Relaxed structures: P-6m2 WC(11-20) on Cmcm MgTi2O5(001)

5 cells of WC(11-20) on 4 of MgTi2O5(001), with [1-100] along [1-10]; the film is strained by +3.4% and −1.7% in the plane and −0.4% along its normal. The learned potential PET-MAD placed the film on the substrate, for up to three pairs of terminations. DFT then relaxed up to 6 Å on each side of the interface, with the rest of the substrate held and the rest of the film rigid, and the same atoms of each slab alone.

The interface (40 C, 16 Mg, 80 O, 32 Ti and 40 W atoms), relaxed in r2SCAN+rVV10:
208
Lattice="-1.8658 4.8526 0 -13.0607 -4.8526 0 0 0 43.2" pbc="T T F"
O -11.194 -2.227 6.511
O -7.462 -2.227 6.511
O -5.596 2.626 6.511
O -1.865 2.626 6.511
Mg -13.061 -2.83 6.636
Mg -9.329 -2.83 6.636
Mg -7.464 2.023 6.636
Mg -3.732 2.023 6.636
O -13.062 -4.418 7.727
O -11.196 0.435 7.727
O -7.465 0.435 7.727
O -3.733 0.435 7.727
Ti -11.196 -1.315 8.206
Ti -7.464 -1.315 8.206
Ti -3.733 -1.315 8.206
Ti -1.867 3.538 8.206
O -13.062 -1.78 8.362
O -9.331 -1.78 8.362
O -5.599 -1.78 8.362
O -3.733 3.073 8.362
O -11.195 -3.074 9.538
O -9.33 1.778 9.538
O -5.598 1.778 9.538
O -1.867 1.778 9.538
Ti -13.058 -3.59 9.605
Ti -11.193 1.262 9.605
Ti -7.461 1.262 9.605
Ti -3.729 1.262 9.605
O -11.194 -0.453 10.05
O -7.463 -0.453 10.05
O -3.731 -0.453 10.05
O -1.865 4.399 10.05
O -13.061 -2.737 11.41
O -9.329 -2.737 11.41
Mg -11.195 -1.907 11.41
Mg -7.463 -1.907 11.41
O -7.463 2.116 11.41
O -3.732 2.116 11.41
Mg -5.597 2.945 11.41
Mg -1.866 2.945 11.41
O -11.195 -0.456 12.77
O -7.463 -0.456 12.77
O -3.732 -0.456 12.77
O -1.866 4.396 12.77
Ti -13.061 -3.56 13.236
Ti -11.195 1.293 13.236
Ti -7.463 1.293 13.236
Ti -3.732 1.293 13.236
O -11.195 -3.044 13.28
O -9.329 1.808 13.28
O -5.597 1.808 13.28
O -1.866 1.808 13.28
O -13.061 -1.808 14.525
O -9.329 -1.808 14.525
O -5.597 -1.808 14.525
O -3.732 3.044 14.525
Ti -11.195 -1.293 14.569
Ti -7.463 -1.293 14.569
Ti -3.732 -1.293 14.569
Ti -1.866 3.56 14.569
O -13.061 -4.396 15.035
O -11.195 0.456 15.035
O -7.463 0.456 15.035
O -3.732 0.456 15.035
Mg -13.061 -2.945 16.394
Mg -9.329 -2.945 16.394
O -11.195 -2.116 16.394
O -7.463 -2.116 16.394
Mg -7.463 1.907 16.394
Mg -3.732 1.907 16.394
O -5.597 2.737 16.394
O -1.866 2.737 16.394
O -13.061 -4.396 17.754
O -11.195 0.456 17.754
O -7.463 0.456 17.754
O -3.732 0.456 17.754
Ti -11.195 -1.293 18.22
Ti -7.463 -1.293 18.22
Ti -3.732 -1.293 18.22
Ti -1.866 3.56 18.22
O -13.061 -1.808 18.264
O -9.329 -1.808 18.264
O -5.597 -1.808 18.264
O -3.732 3.044 18.264
O -11.195 -3.044 19.509
O -9.329 1.808 19.509
O -5.597 1.808 19.509
O -1.866 1.808 19.509
Ti -13.061 -3.56 19.553
Ti -11.195 1.293 19.553
Ti -7.463 1.293 19.553
Ti -3.732 1.293 19.553
O -11.195 -0.456 20.019
O -7.463 -0.456 20.019
O -3.732 -0.456 20.019
O -1.866 4.396 20.019
O -3.765 2.161 21.306
Mg -1.866 2.866 21.28
O -13.045 -2.768 21.37
O -9.305 -2.703 21.431
Mg -11.249 -1.88 21.424
O -7.493 2.069 21.408
Mg -5.635 2.941 21.357
Mg -7.407 -1.797 21.507
O -2.031 4.331 22.585
O -3.932 -0.425 22.665
O -11.385 -0.465 22.932
O -7.388 -0.455 23.034
Ti -3.844 1.275 23.128
O -1.899 1.683 23.099
O -11.22 -3.105 23.228
Ti -11.128 1.381 23.163
O -5.626 1.878 23.213
Ti -13.052 -3.673 23.261
Ti -7.443 1.306 23.277
O -9.302 1.757 23.297
Ti -1.914 3.32 24.176
O -9.38 -2.006 24.395
Ti -11.229 -1.482 24.51
Ti -3.814 -1.106 24.513
O -3.802 3.247 24.525
O -13.169 -2.051 24.582
O -5.537 -1.848 24.57
O -12.745 -4.684 24.845
O -3.741 0.72 24.889
Ti -7.522 -1.379 24.978
O -10.472 0.13 25.265
O -7.566 0.581 25.316
W -3.82 2.974 26.628
W -14.259 -0.771 26.696
W -9.103 1.019 26.716
W -6.511 2.001 26.703
C -6.545 -1.879 26.811
C -3.868 -0.975 26.788
W -11.714 0.213 26.829
C -11.633 -3.689 26.885
C -8.981 -2.695 26.868
C -1.247 0.04 26.929
C -4.838 1.631 28.033
W -13.364 -3.355 28.108
W -10.759 -2.332 28.122
C -12.678 -1.222 28.119
W -5.491 -0.476 28.072
W -2.887 0.491 28.093
C -7.446 0.668 28.108
C -2.212 2.628 28.077
W -8.12 -1.415 28.154
C -10.056 -0.25 28.155
C -3.895 -0.777 29.548
C -11.75 -3.658 29.581
C -9.128 -2.693 29.599
C -6.491 -1.745 29.578
W -14.296 -0.91 29.574
W -11.684 0.071 29.603
C -1.293 0.201 29.57
W -9.058 1.019 29.582
W -6.443 1.979 29.55
W -3.835 2.947 29.555
W -13.362 -3.335 31.014
W -10.748 -2.363 31.024
W -8.128 -1.397 31.024
C -12.678 -1.246 31.028
W -5.516 -0.435 31.005
C -10.054 -0.279 31.036
W -2.911 0.538 31.003
C -7.434 0.689 31.021
C -4.832 1.659 31.007
C -2.227 2.631 31.017
C -11.738 -3.667 32.461
C -9.126 -2.696 32.461
C -6.514 -1.726 32.461
W -14.292 -0.914 32.463
C -3.901 -0.755 32.461
W -11.679 0.057 32.463
C -1.289 0.215 32.461
W -9.067 1.027 32.463
W -6.455 1.998 32.463
W -3.843 2.968 32.463
W -13.353 -3.353 33.901
W -10.741 -2.383 33.901
W -8.128 -1.412 33.901
C -12.67 -1.242 33.9
W -5.516 -0.442 33.901
C -10.058 -0.271 33.9
W -2.904 0.529 33.901
C -7.445 0.7 33.9
C -4.833 1.67 33.9
C -2.221 2.641 33.9
C -11.735 -3.684 35.364
C -9.123 -2.713 35.364
C -6.511 -1.743 35.364
W -14.288 -0.921 35.396
C -3.898 -0.772 35.364
W -11.676 0.05 35.396
C -1.286 0.198 35.364
W -9.064 1.02 35.396
W -6.452 1.991 35.396
W -3.839 2.961 35.396
C -12.62 -1.365 36.646
C -10.008 -0.395 36.646
C -7.396 0.576 36.646
C -4.784 1.546 36.646
C -2.171 2.517 36.646
W -13.402 -3.234 36.67
W -10.79 -2.264 36.67
W -8.177 -1.293 36.67
W -5.565 -0.323 36.67
W -2.953 0.648 36.67

The strained slab of P-6m2 WC(11-20) alone (40 C and 40 W atoms), relaxed in r2SCAN+rVV10:
80
Lattice="-1.8658 4.8526 0 -13.0607 -4.8526 0 0 0 23.04" pbc="T T F"
C -11.849 -3.638 6.634
C -9.237 -2.668 6.634
C -6.625 -1.697 6.634
W -14.498 -0.662 6.576
C -4.013 -0.727 6.634
C -1.401 0.244 6.634
W -11.886 0.308 6.576
W -9.274 1.279 6.576
W -6.662 2.249 6.576
W -4.05 3.22 6.576
W -13.516 -3.192 7.906
W -10.904 -2.222 7.906
W -8.292 -1.251 7.906
C -12.828 -1.115 7.899
W -5.679 -0.281 7.906
C -10.216 -0.144 7.898
W -3.067 0.69 7.906
C -7.603 0.826 7.899
C -4.991 1.797 7.899
C -2.379 2.767 7.898
C -11.899 -3.518 9.364
C -9.287 -2.548 9.364
C -6.675 -1.577 9.364
W -14.451 -0.765 9.36
C -4.063 -0.607 9.364
W -11.839 0.205 9.36
C -1.45 0.364 9.364
W -9.227 1.175 9.36
W -6.615 2.146 9.36
W -4.003 3.116 9.36
W -13.52 -3.183 10.801
W -10.908 -2.212 10.801
W -8.296 -1.242 10.801
C -12.833 -1.093 10.812
W -5.684 -0.271 10.801
C -10.221 -0.123 10.812
W -3.072 0.699 10.801
C -7.609 0.848 10.812
C -4.996 1.818 10.812
C -2.384 2.788 10.812
C -11.9 -3.512 12.25
C -9.288 -2.541 12.25
C -6.676 -1.571 12.25
C -4.064 -0.6 12.25
C -1.452 0.37 12.25
W -14.454 -0.759 12.252
W -11.842 0.212 12.252
W -9.23 1.182 12.252
W -6.618 2.153 12.252
W -4.005 3.123 12.252
W -13.515 -3.198 13.69
W -10.903 -2.228 13.69
W -8.291 -1.257 13.69
C -12.832 -1.087 13.689
W -5.679 -0.287 13.69
C -10.22 -0.116 13.689
W -3.067 0.684 13.69
C -7.608 0.855 13.689
C -4.996 1.825 13.689
C -2.384 2.796 13.689
C -11.897 -3.529 15.153
C -9.285 -2.558 15.153
C -6.673 -1.588 15.153
W -14.45 -0.766 15.185
C -4.061 -0.617 15.153
W -11.838 0.205 15.185
C -1.449 0.353 15.153
W -9.226 1.175 15.185
W -6.614 2.146 15.185
W -4.002 3.116 15.185
C -12.783 -1.21 16.435
C -10.17 -0.24 16.435
C -7.558 0.731 16.435
C -4.946 1.701 16.435
C -2.334 2.672 16.435
W -13.564 -3.079 16.46
W -10.952 -2.109 16.46
W -8.34 -1.138 16.46
W -5.728 -0.168 16.46
W -3.116 0.803 16.46

The interface (40 C, 16 Mg, 80 O, 32 Ti and 40 W atoms), relaxed in r2SCAN+rVV10:
208
Lattice="-1.8658 4.8526 0 -13.0607 -4.8526 0 0 0 44.8" pbc="T T F"
O -11.196 -0.426 7.152
O -7.464 -0.426 7.152
O -3.732 -0.426 7.152
O -1.867 4.427 7.152
O -11.195 -3.081 7.631
O -9.329 1.772 7.631
O -5.597 1.772 7.631
O -1.866 1.772 7.631
Ti -13.062 -3.632 7.801
Ti -11.197 1.22 7.801
Ti -7.465 1.22 7.801
Ti -3.733 1.22 7.801
Ti -11.196 -1.372 8.814
Ti -7.465 -1.372 8.814
Ti -3.733 -1.372 8.814
Ti -1.867 3.481 8.814
O -13.061 -1.822 8.892
O -9.329 -1.822 8.892
O -5.598 -1.822 8.892
O -3.732 3.031 8.892
O -13.062 -4.426 9.439
O -11.196 0.427 9.439
O -7.465 0.427 9.439
O -3.733 0.427 9.439
O -11.195 -2.109 10.745
O -7.463 -2.109 10.745
O -5.597 2.743 10.745
O -1.866 2.743 10.745
Mg -13.061 -2.924 10.797
Mg -9.329 -2.924 10.797
Mg -7.464 1.929 10.797
Mg -3.732 1.929 10.797
O -13.061 -4.396 12.122
O -11.195 0.456 12.122
O -7.463 0.456 12.122
O -3.732 0.456 12.122
O -13.061 -1.808 12.632
O -9.329 -1.808 12.632
O -5.597 -1.808 12.632
Ti -11.195 -1.293 12.588
Ti -7.463 -1.293 12.588
Ti -3.732 -1.293 12.588
O -3.732 3.044 12.632
Ti -1.866 3.56 12.588
Ti -13.061 -3.56 13.921
O -11.195 -3.044 13.877
Ti -11.195 1.293 13.921
Ti -7.463 1.293 13.921
Ti -3.732 1.293 13.921
O -9.329 1.808 13.877
O -5.597 1.808 13.877
O -1.866 1.808 13.877
O -11.195 -0.456 14.386
O -7.463 -0.456 14.386
O -3.732 -0.456 14.386
O -1.866 4.396 14.386
O -13.061 -2.737 15.746
O -9.329 -2.737 15.746
Mg -11.195 -1.907 15.746
Mg -7.463 -1.907 15.746
O -7.463 2.116 15.746
O -3.732 2.116 15.746
Mg -5.597 2.945 15.746
Mg -1.866 2.945 15.746
O -11.195 -0.456 17.106
O -7.463 -0.456 17.106
O -3.732 -0.456 17.106
O -1.866 4.396 17.106
Ti -13.061 -3.56 17.572
O -11.195 -3.044 17.616
Ti -11.195 1.293 17.572
Ti -7.463 1.293 17.572
Ti -3.732 1.293 17.572
O -9.329 1.808 17.616
O -5.597 1.808 17.616
O -1.866 1.808 17.616
O -13.061 -1.808 18.861
O -9.329 -1.808 18.861
O -5.597 -1.808 18.861
Ti -11.195 -1.293 18.905
Ti -7.463 -1.293 18.905
Ti -3.732 -1.293 18.905
O -3.732 3.044 18.861
Ti -1.866 3.56 18.905
O -13.061 -4.396 19.371
O -11.195 0.456 19.371
O -7.463 0.456 19.371
O -3.732 0.456 19.371
O -7.49 -2.114 20.744
Mg -7.47 1.947 20.685
Mg -3.736 1.965 20.695
O -1.834 2.696 20.721
O -5.611 2.78 20.72
Mg -13.015 -2.986 20.758
Mg -9.337 -3.008 20.796
O -11.171 -2.103 20.759
O -12.865 -4.509 22.049
O -7.482 0.47 22.049
O -3.831 0.538 22.013
O -11.141 0.403 22.26
O -5.639 -1.742 22.523
Ti -3.771 -1.148 22.496
Ti -1.788 3.504 22.545
O -9.314 -1.827 22.608
Ti -11.152 -1.354 22.641
Ti -7.509 -1.336 22.583
O -3.756 3.139 22.594
O -12.973 -1.938 22.658
Ti -7.52 1.321 23.669
O -1.848 1.642 23.733
O -9.31 1.88 23.83
Ti -12.965 -3.674 23.934
Ti -3.757 1.495 23.871
O -5.751 1.926 23.894
O -11.018 -3.115 24.017
Ti -11.097 1.171 24.108
O -3.921 -0.271 24.278
O -1.712 4.245 24.349
O -7.593 -0.348 24.365
O -11.093 -0.575 24.542
Mg -5.588 3.147 25.441
O -3.718 2.482 25.454
O -13.027 -3.018 25.6
Mg -1.755 2.646 25.556
Mg -11.275 -2.083 25.921
O -9.011 -3.082 26.122
Mg -7.804 -1.112 26.127
O -6.127 -2.275 26.301
C -9.895 -0.508 27.688
W -11.779 0.52 27.731
W -9.171 1.44 27.67
W -3.972 3.326 27.728
C -12.543 -1.363 27.828
W -14.399 -0.459 27.811
C -7.315 0.413 27.798
W -6.587 2.363 27.804
C -2.047 2.482 27.84
C -4.732 1.445 27.894
C -11.553 -3.93 29.12
C -8.931 -3.007 29.087
W -13.498 -2.836 29.114
C -6.362 -2.053 29.123
W -10.892 -1.867 29.066
C -3.724 -1.088 29.114
W -8.27 -0.926 29.089
C -1.15 -0.086 29.102
W -5.655 0.05 29.129
W -3.044 1.029 29.093
C -9.887 -0.592 30.546
C -12.498 -1.547 30.563
W -14.427 -0.42 30.564
C -7.274 0.372 30.571
W -11.81 0.548 30.553
C -4.65 1.342 30.574
W -9.205 1.51 30.551
C -2.051 2.322 30.564
W -6.585 2.466 30.581
W -3.974 3.447 30.572
C -11.563 -3.982 32.013
C -8.953 -3.013 32.008
W -13.488 -2.861 32.003
C -6.344 -2.047 32.018
W -10.877 -1.891 31.997
C -3.722 -1.079 32.02
W -8.267 -0.926 31.999
C -1.114 -0.102 32.016
W -5.652 0.043 32.009
W -3.037 1.011 32.007
C -12.495 -1.568 33.453
C -9.883 -0.598 33.453
W -14.419 -0.439 33.456
C -7.271 0.373 33.453
W -11.807 0.531 33.456
C -4.659 1.343 33.453
W -9.195 1.502 33.456
C -2.047 2.314 33.453
W -6.583 2.472 33.456
W -3.971 3.443 33.456
C -11.563 -3.994 34.893
C -8.951 -3.023 34.893
W -13.493 -2.852 34.893
C -6.339 -2.053 34.893
W -10.88 -1.882 34.893
C -3.727 -1.082 34.893
W -8.268 -0.911 34.893
C -1.115 -0.112 34.893
W -5.656 0.059 34.893
W -3.044 1.03 34.893
C -12.498 -1.552 36.357
C -9.886 -0.581 36.357
W -14.423 -0.432 36.388
C -7.274 0.389 36.357
W -11.811 0.538 36.388
C -4.662 1.36 36.357
W -9.199 1.508 36.388
C -2.05 2.33 36.357
W -6.587 2.479 36.388
W -3.974 3.45 36.388
C -11.613 -3.87 37.639
C -9.001 -2.9 37.639
C -6.389 -1.929 37.639
C -3.777 -0.959 37.639
C -1.164 0.012 37.639
W -13.443 -2.971 37.663
W -10.831 -2.001 37.663
W -8.219 -1.03 37.663
W -5.607 -0.06 37.663
W -2.995 0.911 37.663
